Relaxed structures from a DFT study of interstitial H near the interface of SiO2 on Si0.75Ge0.25(110) strained to Si

They can include metastable forms and reference structures, such as a clean host or a free molecule. Learned potentials proposed many of the starting structures, and made any amorphous part.

A periodic cell (Ge24H7O73Si128, charge -1), relaxed in r2SCAN:
232
Lattice="10.8886 0 0 0 11.5491 0 -0.1192 0.8476 31.2664" pbc="T T T"
Si 1.37 0.387 0.476
Si 1.501 4.114 0.533
Si 7.909 2.173 0.637
Si 7.946 6.086 0.626
Si 2.837 6.074 0.669
Si 1.482 7.968 0.673
Si 2.677 9.975 0.693
Si 2.851 2.192 0.769
Si 6.715 8.065 0.828
Si 8.074 9.973 0.804
Si 6.609 0.231 0.871
Si 6.66 4.148 0.853
Si 0.007 4.136 2.446
Si 0.024 0.325 2.497
Si 9.491 2.207 2.451
Si 9.488 6.044 2.458
Ge 0.002 7.978 2.57
Si 9.542 9.964 2.621
Si 4.018 6.076 2.7
Si 3.96 9.938 2.67
Si 5.32 0.276 2.795
Si 4.017 2.209 2.777
Ge 5.38 4.143 2.824
Ge 5.38 8.03 2.777
Si 1.216 0.288 4.545
Si 8.15 2.216 4.454
Si 1.274 4.177 4.481
Si 8.189 6.066 4.487
Si 6.773 0.311 4.615
Ge 2.598 2.214 4.643
Si 2.656 6.068 4.594
Si 1.286 7.965 4.608
Ge 2.632 9.925 4.627
Ge 8.171 9.922 4.591
Si 6.847 4.15 4.661
Si 6.809 7.967 4.659
Si 10.843 0.261 6.513
Ge 9.457 2.185 6.471
Ge 10.859 4.168 6.488
Si 4.068 6.059 6.498
Si 9.488 6.106 6.459
Si 10.853 7.998 6.549
Si 5.447 0.275 6.558
Ge 4.063 2.225 6.586
Si 5.459 4.161 6.556
Si 5.422 7.987 6.562
Si 4.069 9.915 6.554
Si 9.499 9.907 6.573
Ge 8.116 6.075 8.418
Ge 1.335 0.281 8.474
Si 6.782 0.279 8.487
Si 2.695 2.234 8.531
Si 8.119 2.203 8.462
Si 1.325 4.119 8.476
Si 6.766 4.115 8.492
Ge 2.708 6.063 8.471
Si 1.329 8.01 8.477
Si 6.739 8.018 8.517
Si 2.731 9.888 8.498
Si 8.137 9.911 8.494
Si 9.482 2.197 10.391
Si -0.017 4.096 10.41
Si 4.069 6.095 10.429
Ge 9.537 6.072 10.395
Si 0.012 8.029 10.434
Si 9.507 9.91 10.412
Si -0.039 11.83 10.441
Ge 5.401 11.826 10.445
Si 4.005 2.212 10.467
Ge 5.412 4.135 10.461
Si 5.424 7.996 10.475
Si 4.03 9.873 10.468
Si 8.131 2.2 12.322
Si 2.677 2.195 12.399
Si 1.315 4.109 12.355
Si 6.778 4.102 12.417
Ge 2.675 6.071 12.358
Ge 8.135 6.06 12.386
Si 1.305 8.027 12.411
Si 6.74 7.998 12.432
Si 2.706 9.907 12.42
Ge 8.159 9.905 12.388
Si 1.34 11.812 12.361
Si 6.772 11.841 12.402
Si 4.056 2.177 14.31
Ge 9.521 2.222 14.253
Si 5.426 4.078 14.341
Si 0.011 4.157 14.306
Ge 4.095 6.07 14.343
Si 9.53 6.068 14.312
Si 5.419 11.83 14.327
Si -0.026 7.985 14.362
Si 5.425 8.035 14.392
Si 4.031 9.924 14.394
Si 9.484 9.869 14.378
Ge 0.017 11.785 14.352
Si 1.457 4.102 16.171
Ge 8.085 6.055 16.207
Si 2.781 2.171 16.27
Ge 8.207 2.197 16.274
Si 6.744 4.093 16.278
Si 2.732 6.037 16.286
Si 8.08 9.909 16.267
Si 1.357 11.85 16.339
Si 6.76 11.83 16.257
Ge 1.307 7.974 16.375
Si 6.691 8.018 16.385
Si 2.717 9.923 16.39
Si 0.2 4.192 18.097
Si 9.524 5.938 18.067
Si 4.118 2.179 18.223
Si 9.671 2.325 18.186
Si 4.037 5.984 18.231
Si 9.415 9.967 18.175
Si 5.462 11.799 18.217
Si 5.451 4.107 18.253
Si 10.669 7.972 18.267
Si -0.03 11.81 18.261
Si 5.301 7.939 18.369
Si 4.015 9.974 18.395
H 3.197 2.167 19.4
O 8.622 2.745 19.389
O 8.598 5.5 19.366
O 1.054 4.33 19.52
O 6.452 11.746 19.535
O 6.388 4.103 19.62
O 3.123 5.96 19.601
O 8.539 10.11 19.57
O 0.864 11.581 19.624
O 6.163 7.667 19.769
O 3.146 10.289 19.775
Si 7.971 4.123 19.952
Si 1.92 5.328 20.471
Si 7.432 10.864 20.469
Si 0.287 7.926 20.551
Si 1.782 10.655 20.59
O 1.017 6.548 21.023
O 1.099 9.253 21
H 9.854 7.968 21.202
Si 6.169 8.167 21.305
O 6.643 9.716 21.29
O 8.309 4.12 21.504
O 8.088 11.888 21.53
O 2.494 4.517 21.734
O 4.691 8.13 21.975
O 1.958 11.482 21.953
O 7.091 7.217 22.251
O 3.084 2.106 22.634
O 4.953 3.972 22.602
Si 3.359 3.691 22.8
Si 7.698 0.815 23.028
O 6.625 2.013 23.018
Si 8.75 4.598 22.964
O 9.242 6.147 23.031
Si 2.075 0.972 23.186
O 9.968 3.69 23.482
Si 8.168 7.284 23.484
Si 6.1 3.415 23.619
Si 4.505 8.289 23.58
O 0.695 1.663 23.679
O 8.469 8.881 23.661
O 9.035 1.233 23.803
O 7.378 4.389 23.816
O 7.004 11.14 23.791
O 3.329 9.319 23.899
Si 10.197 2.267 24.219
O 4.12 6.843 24.21
O 5.892 8.845 24.218
O 2.969 4.041 24.341
Si 7.258 9.689 24.42
O 2.653 11.738 24.479
O 0.895 9.699 24.586
Si 2.406 10.185 24.899
O 7.843 6.853 25.031
O 5.385 3.263 25.067
H 0.202 9.944 25.204
Si 3.956 3.801 25.625
O 10.08 2.499 25.823
Si 3.638 6.692 25.76
O 2.038 6.915 25.877
O 7.606 9.906 25.982
O 10.293 7.084 26.113
O 9.014 4.844 26.311
O 4.093 5.253 26.335
Si 8.806 6.446 26.279
O 2.817 9.959 26.456
H 6.771 12.255 26.532
O 3.375 2.716 26.634
O 4.405 7.862 26.557
H 0.174 11.062 26.583
Si 0.805 6.958 26.923
Si 9.402 3.42 26.981
Si 6.775 10.874 27.012
O 5.267 10.331 27.08
Si 4.066 9.288 27.245
O 1.375 1.364 27.545
O 8.046 2.795 27.614
O 8.129 7.015 27.627
O 0.881 5.651 27.838
O 0.958 8.196 27.932
Si 0.392 11.705 27.897
Si 2.623 2.254 27.988
O 10.386 3.582 28.246
O 9.751 12.006 28.38
O 7.411 10.772 28.493
O 2.12 3.575 28.767
Si 0.741 4.406 28.85
O 3.868 8.931 28.813
O 9.65 9.415 28.759
O 3.663 1.418 28.905
O 7.278 4.95 28.899
O 1.083 10.601 28.88
Si 7.366 3.35 28.98
Si 7.394 6.545 28.983
Si 0.342 9.168 29.047
O 5.851 2.809 29.052
O 5.907 7.186 29.07
Si 8.903 10.824 29.098
Si 4.757 8.035 29.839
Si 4.745 2.037 29.936
O 8.225 2.932 30.297
O 8.295 6.949 30.283
O 0.512 1.455 30.379
O 0.523 4.915 30.371
O 0.5 8.608 30.544
O 3.761 7.038 30.641
O 8.836 10.987 30.693
O 5.503 0.903 30.806
H 3.528 10.741 30.841
O 3.983 3.053 30.934
O 5.513 9.04 30.851
H 5.558 5.048 31.009

A periodic cell (Ge24H7O73Si128, net moment 1 μB), relaxed in r2SCAN:
232
Lattice="10.8886 0 0 0 11.5491 0 -0.1192 0.8476 31.2664" pbc="T T T"
Si 1.511 4.102 0.548
Si 1.5 0.33 0.627
Si 7.936 2.164 0.633
Si 7.968 6.082 0.631
Si 2.864 6.044 0.679
Si 1.464 7.907 0.653
Si 2.729 9.887 0.707
Si 2.905 2.21 0.776
Si 6.686 4.138 0.836
Si 6.71 8.038 0.843
Si 8.072 9.936 0.811
Si 6.634 0.219 0.853
Si 0.007 0.307 2.509
Si 9.497 2.206 2.456
Si 0.021 4.124 2.457
Si 9.497 6.028 2.465
Ge 0.018 7.955 2.573
Si 9.542 9.928 2.623
Si 4.029 6.051 2.713
Si 3.991 9.909 2.696
Si 5.35 0.252 2.783
Si 4.049 2.187 2.791
Ge 5.406 4.128 2.811
Ge 5.396 7.997 2.795
Si 1.24 0.273 4.545
Si 8.162 2.197 4.466
Si 1.286 4.162 4.491
Si 8.203 6.046 4.495
Si 6.786 0.292 4.618
Ge 2.615 2.202 4.647
Si 2.668 6.049 4.605
Si 1.3 7.946 4.612
Ge 2.646 9.904 4.637
Ge 8.186 9.906 4.604
Si 6.858 4.132 4.66
Si 6.826 7.948 4.671
Si 10.852 0.247 6.511
Ge 9.467 2.171 6.481
Ge -0.019 4.152 6.496
Si 4.081 6.044 6.506
Si 9.498 6.089 6.468
Si 5.459 0.259 6.561
Ge 4.077 2.21 6.593
Si 5.471 4.146 6.557
Si -0.025 7.981 6.552
Si 5.435 7.973 6.571
Si 4.082 9.9 6.563
Si 9.513 9.891 6.582
Ge 8.125 6.063 8.426
Ge 1.345 0.268 8.473
Si 6.791 0.267 8.491
Si 2.703 2.221 8.534
Si 8.126 2.191 8.469
Si 1.335 4.108 8.482
Si 6.775 4.103 8.495
Ge 2.718 6.051 8.476
Si 1.338 7.996 8.48
Si 6.749 8.006 8.525
Si 2.739 9.875 8.502
Si 8.146 9.899 8.5
Si 9.489 2.188 10.396
Si -0.011 4.086 10.412
Si 4.077 6.085 10.433
Ge 9.544 6.062 10.402
Si 0.018 8.019 10.435
Si 9.514 9.9 10.417
Si -0.033 11.82 10.44
Ge 5.407 11.815 10.448
Si 4.013 2.202 10.469
Ge 5.418 4.125 10.462
Si 5.43 7.987 10.48
Si 4.036 9.863 10.472
Si 8.135 2.192 12.326
Si 2.681 2.187 12.4
Si 1.32 4.101 12.355
Si 6.783 4.094 12.417
Ge 2.678 6.064 12.357
Ge 8.137 6.053 12.39
Si 1.309 8.019 12.412
Si 6.746 7.992 12.437
Si 2.709 9.9 12.421
Ge 8.164 9.898 12.391
Si 1.345 11.805 12.363
Si 6.777 11.834 12.405
Si 4.058 2.171 14.31
Ge 9.522 2.216 14.259
Si 5.427 4.072 14.338
Si 0.011 4.151 14.303
Ge 4.101 6.065 14.337
Si 9.531 6.062 14.315
Si 5.421 11.825 14.328
Si -0.026 7.98 14.361
Si 5.428 8.032 14.397
Si 4.033 9.919 14.393
Si 9.488 9.865 14.38
Ge 0.018 11.78 14.353
Si 1.458 4.098 16.163
Ge 8.082 6.052 16.208
Si 2.779 2.166 16.269
Ge 8.204 2.193 16.279
Si 6.742 4.09 16.276
Si 2.73 6.034 16.272
Si 8.082 9.908 16.268
Si 1.354 11.846 16.343
Si 6.758 11.827 16.261
Ge 1.308 7.971 16.372
Si 6.695 8.017 16.39
Si 2.713 9.921 16.384
Si 0.192 4.193 18.082
Si 9.52 5.939 18.068
Si 4.113 2.178 18.222
Si 9.668 2.324 18.191
Si 5.443 4.107 18.247
Si 4.036 5.99 18.213
Si 9.411 9.968 18.181
Si 5.455 11.797 18.218
Si 10.668 7.973 18.263
Si -0.032 11.809 18.271
Si 5.296 7.943 18.368
Si 4.008 9.971 18.386
H 3.189 2.165 19.397
O 8.627 2.75 19.4
O 8.602 5.503 19.374
O 1.049 4.338 19.502
O 6.439 11.738 19.541
O 6.385 4.106 19.609
O 3.102 5.995 19.569
O 8.527 10.103 19.572
O 0.86 11.581 19.637
O 6.121 7.675 19.793
O 3.133 10.269 19.766
Si 7.964 4.127 19.951
Si 1.916 5.341 20.442
Si 0.284 7.926 20.545
Si 7.425 10.864 20.473
Si 1.782 10.648 20.592
O 1.014 6.548 21.026
O 1.086 9.255 21.02
H 9.849 7.963 21.196
Si 6.122 8.187 21.322
O 6.643 9.721 21.312
O 8.27 4.127 21.512
O 8.087 11.896 21.525
O 2.52 4.514 21.679
O 4.638 8.195 21.989
O 1.986 11.472 21.957
O 7.008 7.216 22.291
O 3.126 2.108 22.606
O 4.975 3.997 22.593
Si 3.379 3.699 22.75
Si 7.713 0.841 23.019
O 6.613 2.016 23.025
Si 8.746 4.604 22.96
O 9.204 6.165 23.023
Si 2.108 0.985 23.166
O 10 3.732 23.453
Si 8.118 7.281 23.489
O 0.731 1.695 23.642
Si 6.103 3.422 23.621
Si 4.46 8.327 23.596
O 8.435 8.874 23.665
O 9.051 1.298 23.77
O 7.045 11.171 23.81
O 7.397 4.372 23.85
O 3.228 9.281 23.965
Si 10.236 2.303 24.181
O 4.131 6.859 24.219
O 5.836 8.919 24.227
O 2.95 4.07 24.278
Si 7.239 9.709 24.419
O 2.695 11.773 24.475
H 0.395 9.173 24.805
O 0.805 10.04 24.784
O 7.835 6.857 25.05
Si 2.398 10.253 24.959
O 5.354 3.282 25.062
Si 3.905 3.81 25.571
O 10.147 2.553 25.788
Si 3.625 6.706 25.755
O 2.022 6.976 25.856
O 7.569 9.892 25.99
H 9.915 11.27 26.024
O 10.303 7.173 26.118
O 9.089 4.897 26.337
O 4.011 5.243 26.328
Si 8.823 6.491 26.284
O 3.262 2.693 26.526
O 2.858 10.005 26.498
H 6.695 12.255 26.477
O 4.396 7.856 26.579
Si 0.816 7.048 26.93
Si 9.475 3.451 26.956
Si 6.768 10.893 27.002
O 5.293 10.304 27.202
Si 4.073 9.278 27.284
O 8.136 2.81 27.617
O 8.151 7.052 27.639
O 1.372 1.323 27.799
O 0.884 5.768 27.887
O 1.015 8.318 27.896
Si 2.651 2.291 27.954
O 10.481 3.596 28.22
O 7.478 10.89 28.455
O 9.861 12.056 28.581
O 2.182 3.641 28.725
O 9.687 9.446 28.709
Si 0.799 4.474 28.828
O 3.85 8.883 28.843
O 3.741 1.493 28.851
O 7.386 4.962 28.921
Si 7.459 3.362 28.984
Si 7.433 6.561 28.993
Si 0.54 12.142 28.973
O 5.935 2.847 29.071
O 5.926 7.157 29.08
Si 0.36 9.199 29.062
O 1.114 10.633 29.133
Si 8.933 10.827 29.102
Si 4.767 7.994 29.848
Si 4.808 2.072 29.918
O 8.311 2.918 30.304
O 8.323 6.99 30.293
O 0.672 1.351 30.401
O 0.553 4.88 30.375
O 0.478 8.527 30.527
O 3.788 6.983 30.655
O 8.864 10.903 30.71
O 5.525 0.912 30.784
H 3.557 10.752 30.835
O 4.008 3.06 30.92
O 5.512 9.01 30.861
H 5.592 5.033 30.986

A periodic cell (Ge24H7O73Si128, net moment 1 μB), relaxed in r2SCAN:
232
Lattice="10.8886 0 0 0 11.5491 0 -0.1192 0.8476 31.2664" pbc="T T T"
Si 1.476 4.12 0.521
Si 1.341 0.386 0.559
Si 7.912 2.171 0.626
Si 7.946 6.09 0.612
Si 2.846 6.076 0.66
Si 1.464 7.983 0.666
Si 2.706 9.973 0.701
Si 2.873 2.213 0.765
Si 6.662 4.151 0.843
Si 6.71 8.074 0.811
Si 8.079 9.979 0.781
Si 6.608 0.235 0.864
Si 0.004 4.135 2.445
Si 9.48 2.214 2.453
Si 9.48 6.049 2.451
Si 0.006 0.32 2.551
Ge 0.002 7.977 2.573
Si 9.525 9.958 2.617
Si 4.011 6.083 2.697
Si 3.967 9.947 2.683
Si 5.336 0.277 2.798
Si 4.015 2.208 2.784
Ge 5.386 4.144 2.814
Ge 5.391 8.024 2.772
Si 8.15 2.217 4.459
Si 1.271 4.182 4.48
Si 8.187 6.064 4.483
Si 1.22 0.289 4.574
Si 6.775 0.315 4.625
Si 2.658 6.068 4.596
Si 1.284 7.966 4.611
Ge 2.637 9.919 4.638
Ge 8.17 9.92 4.596
Ge 2.598 2.215 4.652
Si 6.84 4.155 4.665
Si 6.803 7.971 4.666
Si 10.84 0.26 6.532
Ge 9.454 2.192 6.478
Ge 10.859 4.168 6.489
Si 4.065 6.061 6.504
Si 9.481 6.109 6.462
Si 5.448 0.274 6.566
Ge 4.064 2.227 6.592
Si 5.458 4.162 6.563
Si 5.423 7.984 6.572
Si 10.851 7.996 6.553
Si 4.071 9.916 6.565
Si 9.497 9.908 6.58
Ge 8.118 6.073 8.425
Ge 1.333 0.284 8.488
Si 6.782 0.281 8.494
Si 2.693 2.233 8.536
Si 8.12 2.203 8.47
Si 1.323 4.123 8.48
Si 6.765 4.117 8.499
Ge 2.708 6.063 8.477
Si 1.325 8.011 8.483
Si 6.74 8.019 8.526
Si 2.728 9.887 8.505
Si 8.138 9.909 8.502
Si 9.482 2.199 10.398
Si -0.016 4.095 10.415
Si 4.067 6.096 10.437
Ge 9.537 6.073 10.403
Si 0.012 8.028 10.441
Si 9.506 9.91 10.42
Si 4.004 2.215 10.472
Ge 5.412 4.134 10.468
Si 5.424 7.995 10.481
Si 4.028 9.874 10.474
Si -0.04 11.829 10.454
Ge 5.4 11.825 10.451
Si 8.131 2.2 12.329
Si 2.677 2.194 12.405
Si 1.315 4.109 12.36
Si 6.778 4.103 12.424
Ge 2.675 6.07 12.365
Ge 8.134 6.059 12.392
Si 1.305 8.027 12.418
Si 6.74 7.999 12.437
Si 2.705 9.906 12.428
Ge 8.159 9.905 12.395
Si 1.341 11.813 12.371
Si 6.772 11.843 12.408
Si 4.057 2.177 14.315
Ge 9.521 2.222 14.259
Si 5.426 4.077 14.347
Si 0.011 4.156 14.31
Ge 4.096 6.069 14.349
Si 9.53 6.068 14.317
Si 5.419 11.829 14.332
Si -0.026 7.984 14.368
Si 5.425 8.034 14.396
Si 4.031 9.923 14.4
Si 9.485 9.869 14.384
Ge 0.017 11.784 14.359
Si 1.458 4.102 16.173
Ge 8.085 6.053 16.21
Si 2.781 2.171 16.274
Ge 8.207 2.196 16.279
Si 6.744 4.092 16.284
Si 2.731 6.036 16.291
Si 8.079 9.908 16.27
Si 1.359 11.85 16.343
Si 6.761 11.83 16.26
Ge 1.307 7.974 16.382
Si 6.692 8.017 16.386
Si 2.717 9.922 16.393
Si 0.199 4.192 18.1
Si 9.524 5.937 18.071
Si 4.117 2.178 18.228
Si 9.672 2.324 18.191
Si 4.038 5.984 18.236
Si 9.417 9.965 18.177
Si 5.462 11.799 18.219
Si 5.449 4.105 18.259
Si 10.669 7.971 18.273
Si -0.03 11.808 18.265
Si 5.303 7.938 18.369
Si 4.018 9.972 18.397
H 3.192 2.163 19.401
O 8.62 2.744 19.389
O 8.595 5.499 19.364
O 1.057 4.33 19.519
O 6.456 11.747 19.533
O 6.387 4.101 19.624
O 3.121 5.962 19.603
O 8.54 10.109 19.57
O 0.867 11.577 19.624
O 6.175 7.668 19.761
O 3.147 10.284 19.775
Si 7.97 4.122 19.954
Si 1.921 5.327 20.473
Si 7.434 10.866 20.468
Si 0.288 7.924 20.558
Si 1.785 10.652 20.591
O 1.017 6.545 21.028
O 1.1 9.252 21.004
H 9.853 7.968 21.205
Si 6.178 8.167 21.298
O 6.644 9.718 21.289
O 8.313 4.121 21.504
O 8.092 11.889 21.528
O 2.496 4.511 21.732
O 4.7 8.12 21.968
O 1.963 11.482 21.952
O 7.106 7.22 22.244
O 3.093 2.103 22.643
O 4.956 3.974 22.603
Si 3.363 3.69 22.799
Si 7.7 0.815 23.025
O 6.63 2.015 23.018
Si 8.754 4.599 22.964
O 9.251 6.147 23.033
Si 2.078 0.97 23.184
O 9.97 3.69 23.484
Si 8.178 7.287 23.479
Si 6.105 3.417 23.617
Si 4.516 8.283 23.571
O 0.698 1.663 23.676
O 8.48 8.884 23.666
O 9.038 1.229 23.805
O 7.382 4.391 23.818
O 7.006 11.14 23.787
O 3.344 9.316 23.89
Si 10.199 2.265 24.213
O 4.13 6.84 24.209
O 5.9 8.839 24.214
O 2.972 4.045 24.34
Si 7.261 9.69 24.415
O 0.906 9.663 24.548
O 2.641 11.729 24.481
Si 2.404 10.171 24.881
O 7.847 6.855 25.026
O 5.391 3.264 25.069
H 0.178 9.912 25.121
Si 3.962 3.805 25.62
O 10.085 2.492 25.821
Si 3.647 6.692 25.755
O 2.047 6.921 25.875
O 7.599 9.913 25.981
O 10.299 7.077 26.11
O 9.015 4.842 26.31
O 4.097 5.253 26.338
Si 8.808 6.444 26.268
O 2.806 9.946 26.445
H 0.174 11.053 26.52
H 6.747 12.264 26.513
O 3.378 2.722 26.633
O 4.414 7.861 26.558
Si 0.811 6.951 26.913
Si 9.403 3.416 26.97
Si 6.762 10.886 26.999
O 5.257 10.337 27.089
Si 4.06 9.287 27.234
O 1.376 1.355 27.54
O 8.046 2.793 27.609
O 8.133 7.013 27.621
O 0.9 5.639 27.825
Si 0.393 11.684 27.831
O 0.951 8.178 27.939
Si 2.624 2.247 27.974
O 10.381 3.577 28.243
O 9.771 12.007 28.357
O 7.41 10.803 28.48
O 2.109 3.549 28.782
Si 0.74 4.4 28.833
O 3.857 8.931 28.806
O 9.641 9.42 28.753
O 1.075 10.601 28.847
O 3.66 1.411 28.901
O 7.275 4.952 28.905
Si 7.369 3.352 28.97
Si 7.396 6.547 28.972
Si 0.333 9.17 29.03
O 5.854 2.808 29.052
O 5.911 7.192 29.072
Si 8.903 10.839 29.076
Si 4.752 8.038 29.824
Si 4.747 2.031 29.922
O 8.227 2.933 30.291
O 8.298 6.954 30.276
O 0.515 4.907 30.361
O 0.471 1.46 30.471
O 0.494 8.63 30.539
O 3.757 7.038 30.633
O 8.84 11.011 30.676
O 5.494 0.902 30.807
H 3.516 10.81 30.816
O 3.98 3.049 30.924
O 5.492 9.043 30.852
H 5.556 5.04 31.002

A periodic cell (Ge24H7O73Si128, net moment 1 μB), relaxed in r2SCAN:
232
Lattice="10.8886 0 0 0 11.5491 0 -0.1192 0.8476 31.2664" pbc="T T T"
Si 1.476 0.336 0.614
Si 7.894 2.154 0.636
Si 1.496 4.124 0.581
Si 7.952 6.062 0.624
Si 1.452 7.923 0.646
Si 2.853 6.058 0.689
Si 2.719 9.898 0.702
Si 6.594 0.207 0.84
Si 2.874 2.218 0.777
Si 6.655 4.132 0.839
Si 6.707 8.032 0.824
Si 8.058 9.94 0.799
Si 9.473 2.201 2.439
Si 10.873 0.306 2.489
Si -0.007 4.122 2.457
Si 9.477 6.028 2.459
Ge -0.003 7.956 2.557
Si 9.52 9.929 2.612
Si 4.019 6.063 2.716
Si 3.978 9.909 2.689
Si 5.332 0.251 2.779
Si 4.03 2.184 2.781
Ge 5.38 4.128 2.814
Ge 5.394 8.004 2.782
Si 1.222 0.275 4.526
Si 8.154 2.194 4.46
Si 1.269 4.167 4.489
Si 8.19 6.049 4.499
Si 6.777 0.294 4.611
Ge 2.596 2.203 4.639
Si 2.653 6.053 4.606
Si 1.279 7.943 4.604
Ge 2.627 9.902 4.629
Ge 8.175 9.906 4.603
Si 6.85 4.13 4.656
Si 6.814 7.949 4.67
Si 10.845 0.247 6.503
Ge 9.464 2.177 6.48
Ge -0.024 4.159 6.5
Si 4.075 6.045 6.5
Si 9.486 6.091 6.466
Si 10.855 7.98 6.546
Si 5.449 0.258 6.558
Ge 4.069 2.213 6.586
Si 5.465 4.149 6.555
Si 5.424 7.974 6.567
Si 4.072 9.901 6.557
Si 9.507 9.893 6.581
Ge 8.118 6.064 8.428
Ge 1.34 0.273 8.467
Si 6.788 0.27 8.489
Si 2.7 2.224 8.534
Si 8.123 2.195 8.472
Si 1.331 4.108 8.48
Si 6.77 4.105 8.492
Ge 2.713 6.053 8.474
Si 1.334 8.003 8.472
Si 6.746 8.014 8.519
Si 2.734 9.88 8.498
Si 8.145 9.903 8.501
Si 9.492 2.191 10.392
Si -0.008 4.087 10.412
Si 4.08 6.092 10.435
Ge 9.55 6.067 10.407
Si 0.022 8.024 10.435
Si 9.52 9.906 10.414
Si -0.029 11.827 10.438
Ge 5.41 11.82 10.448
Si 4.014 2.204 10.466
Ge 5.418 4.128 10.463
Si 5.431 7.992 10.477
Si 4.037 9.868 10.462
Si 8.142 2.196 12.325
Si 2.686 2.192 12.4
Si 1.325 4.109 12.353
Si 6.791 4.1 12.418
Ge 2.683 6.07 12.36
Ge 8.145 6.059 12.397
Si 1.311 8.023 12.409
Si 6.751 7.996 12.431
Si 2.714 9.901 12.416
Ge 8.171 9.902 12.393
Si 1.353 11.81 12.358
Si 6.784 11.84 12.406
Si 4.07 2.179 14.314
Ge 9.536 2.222 14.258
Si 5.439 4.08 14.342
Si 0.023 4.159 14.302
Ge 4.112 6.072 14.335
Si 9.542 6.068 14.321
Si 5.429 11.829 14.334
Si -0.016 7.987 14.359
Si 5.436 8.041 14.389
Si 4.041 9.926 14.388
Si 9.498 9.873 14.384
Ge 0.033 11.784 14.356
Si 1.476 4.104 16.156
Ge 8.091 6.059 16.22
Si 2.8 2.176 16.279
Ge 8.213 2.198 16.276
Si 6.754 4.096 16.284
Si 2.75 6.037 16.28
Si 8.092 9.916 16.273
Si 6.766 11.832 16.27
Si 1.377 11.854 16.342
Ge 1.327 7.978 16.372
Si 6.707 8.026 16.385
Si 2.732 9.93 16.382
Si 0.201 4.196 18.063
Si 9.53 5.94 18.076
Si 4.133 2.19 18.236
Si 9.689 2.321 18.17
Si 4.057 5.994 18.22
Si 9.43 9.977 18.177
Si 5.474 11.807 18.235
Si 5.474 4.113 18.268
Si 10.678 7.977 18.258
Si -0.009 11.814 18.257
Si 5.307 7.956 18.351
Si 4.021 9.98 18.381
H 3.216 2.175 19.418
O 8.662 2.729 19.408
O 8.651 5.491 19.417
O 1.05 4.346 19.495
O 6.425 4.104 19.64
O 3.127 5.998 19.588
O 8.567 10.132 19.593
O 0.862 11.59 19.65
O 6.454 11.751 19.576
O 6.137 7.703 19.789
O 3.143 10.261 19.775
Si 8.008 4.105 19.956
Si 1.913 5.355 20.422
Si 0.28 7.93 20.531
Si 7.456 10.877 20.481
Si 1.783 10.637 20.575
O 1.016 6.556 21.028
O 1.08 9.257 21.032
H 9.854 7.964 21.208
Si 6.132 8.211 21.309
O 6.684 9.733 21.34
O 8.35 4.062 21.53
O 8.116 11.901 21.566
O 2.491 4.519 21.678
O 4.65 8.229 21.988
O 1.989 11.451 21.963
O 7.002 7.22 22.286
O 3.115 2.115 22.595
O 4.959 3.996 22.585
Si 3.36 3.71 22.729
Si 7.69 0.831 23.039
O 6.612 2.019 23.045
Si 8.728 4.606 22.972
O 9.2 6.158 23.036
Si 2.14 0.964 23.147
Si 8.107 7.283 23.475
Si 6.078 3.428 23.615
O 9.96 3.742 23.601
Si 4.452 8.337 23.588
O 0.738 1.669 23.661
O 8.429 8.871 23.682
O 7.367 4.385 23.838
O 7.024 11.169 23.834
O 9.014 1.292 23.874
O 3.208 9.282 23.968
Si 10.241 2.265 24.128
O 4.116 6.864 24.2
O 2.926 4.067 24.262
O 5.82 8.919 24.251
Si 7.227 9.7 24.432
O 2.718 11.79 24.479
H 0.369 9.267 24.685
O 0.793 10.117 24.817
O 7.803 6.843 25.033
Si 2.4 10.268 24.961
O 5.334 3.287 25.059
Si 3.882 3.819 25.554
Si 3.6 6.711 25.732
O 1.993 6.968 25.822
O 10.273 2.485 25.9
O 7.585 9.901 25.997
O 10.274 7.157 26.079
O 9.089 4.865 26.267
O 3.983 5.248 26.312
Si 8.798 6.489 26.257
H 0.061 1.949 26.407
O 3.219 2.697 26.498
O 2.852 10.026 26.499
H 6.677 12.247 26.47
O 4.36 7.858 26.562
Si 0.79 7.058 26.894
Si 6.756 10.886 27.003
Si 9.408 3.52 27.056
O 5.288 10.287 27.188
Si 4.056 9.275 27.285
O 8.091 2.794 27.602
O 8.141 7.001 27.625
O 1.256 1.4 27.697
O 0.833 5.771 27.847
O 0.989 8.328 27.848
Si 2.607 2.311 27.928
O 10.444 3.626 28.264
O 7.46 10.9 28.454
O 9.838 12.063 28.52
O 2.143 3.663 28.683
O 9.679 9.465 28.687
O 3.639 1.466 28.833
Si 0.788 4.524 28.85
O 7.31 4.93 28.841
O 3.827 8.878 28.834
Si 0.512 12.153 28.94
O 5.842 2.801 28.994
Si 7.356 3.336 28.979
Si 7.389 6.531 28.98
O 5.894 7.15 29.043
Si 0.358 9.217 29.027
O 1.115 10.658 29.029
Si 8.917 10.836 29.098
Si 4.747 7.986 29.845
Si 4.732 2.046 29.901
O 0.69 1.367 30.342
O 8.223 2.899 30.273
O 8.293 6.931 30.266
O 0.555 4.931 30.377
O 0.499 8.562 30.484
O 3.765 6.978 30.642
O 8.869 10.94 30.696
O 5.478 0.908 30.76
O 5.511 9.002 30.832
H 3.525 10.753 30.812
O 3.944 3.062 30.871
H 5.579 5.022 30.968
